Relaxed crystal structures

SbO2 (C2/c), relaxed in r2SCAN+D4:
{"group": "C2/c", "cell": {"a": 12.085, "b": 4.848, "c": 5.38, "beta": 104.55}, "sites": [["Sb", "4c", 0.25, 0.25, 0], ["Sb", "4e", 0, 0.2851, 0.25], ["O", "8f", 0.192, 0.0553, 0.6721], ["O", "8f", 0.0937, 0.4121, 0.966]]}

SbO2F (Cc), relaxed in r2SCAN+D4:
{"group": "Cc", "cell": {"a": 8.559, "b": 5.134, "c": 5.452, "beta": 124.38}, "sites": [["Sb", "4a", 0.75, 0.2187, 0], ["F", "4a", 0.6793, 0.5581, 0.7501], ["O", "4a", -0.01, 0.6163, 0.7626], ["O", "4a", 0.318, 0.5805, 0.7483]]}

SbF4 (C2), relaxed in r2SCAN+D4:
{"group": "C2", "cell": {"a": 9.4, "b": 5.505, "c": 6.987, "beta": 116.91}, "sites": [["Sb", "2a", 0, 0, 0], ["Sb", "2b", 0, 0.3438, 0.5], ["F", "4c", 0.0206, 0.0803, 0.3275], ["F", "4c", 0.2219, 0.3194, 0.6674], ["F", "4c", 0.0179, 0.5716, 0.3147], ["F", "4c", 0.1606, 0.2421, 0.0742]]}

SbO2F (C2/c), relaxed in r2SCAN+D4:
{"group": "C2/c", "cell": {"a": 9.04, "b": 4.857, "c": 5.245, "beta": 120.72}, "sites": [["Sb", "4d", 0.75, 0.25, 0], ["F", "4e", 0, 0.6084, 0.75], ["O", "8f", 0.3161, 0.5723, 0.7468]]}

Sb3O5F3 (P1), relaxed in r2SCAN+D4:
{"group": "P1", "cell": {"a": 6.754, "b": 4.747, "c": 5.496, "alpha": 90.08, "beta": 104.57, "gamma": 66.09}, "sites": [["Sb", "1a", 0.5, 0, 0], ["Sb", "1a", 0.5099, 0.459, 0.5066], ["Sb", "1a", 0.1033, 0.1419, 0.3655], ["O", "1a", 0.3647, 0.8408, 0.6865], ["O", "1a", 0.631, 0.1548, 0.2919], ["O", "1a", 0.3684, 0.8238, 0.2216], ["O", "1a", 0.6316, 0.1753, 0.8074], ["O", "1a", 0.2108, 0.4625, 0.4191], ["F", "1a", 0.2037, 0.3315, 0.9224], ["F", "1a", 0.7853, 0.511, 0.5784], ["F", "1a", 0.7619, 0.6176, 0.0716]]}

Sb3O5F3 (P1), relaxed in r2SCAN+D4:
{"group": "P1", "cell": {"a": 6.498, "b": 5.027, "c": 5.563, "alpha": 88.81, "beta": 102.61, "gamma": 67.97}, "sites": [["Sb", "1a", 0.5, 0, 0], ["Sb", "1a", 0.4778, 0.5783, 0.498], ["Sb", "1a", -0.0162, 0.3821, 0.304], ["O", "1a", 0.3924, 0.913, 0.6753], ["F", "1a", 0.5813, 0.1885, 0.3167], ["O", "1a", 0.3736, 0.7912, 0.1737], ["F", "1a", 0.5978, 0.29, 0.8372], ["O", "1a", 0.1984, 0.5407, 0.4832], ["F", "1a", 0.2244, 0.3316, 0.9609], ["O", "1a", 0.7921, 0.5102, 0.5508], ["O", "1a", 0.8112, 0.7483, 0.0779]]}
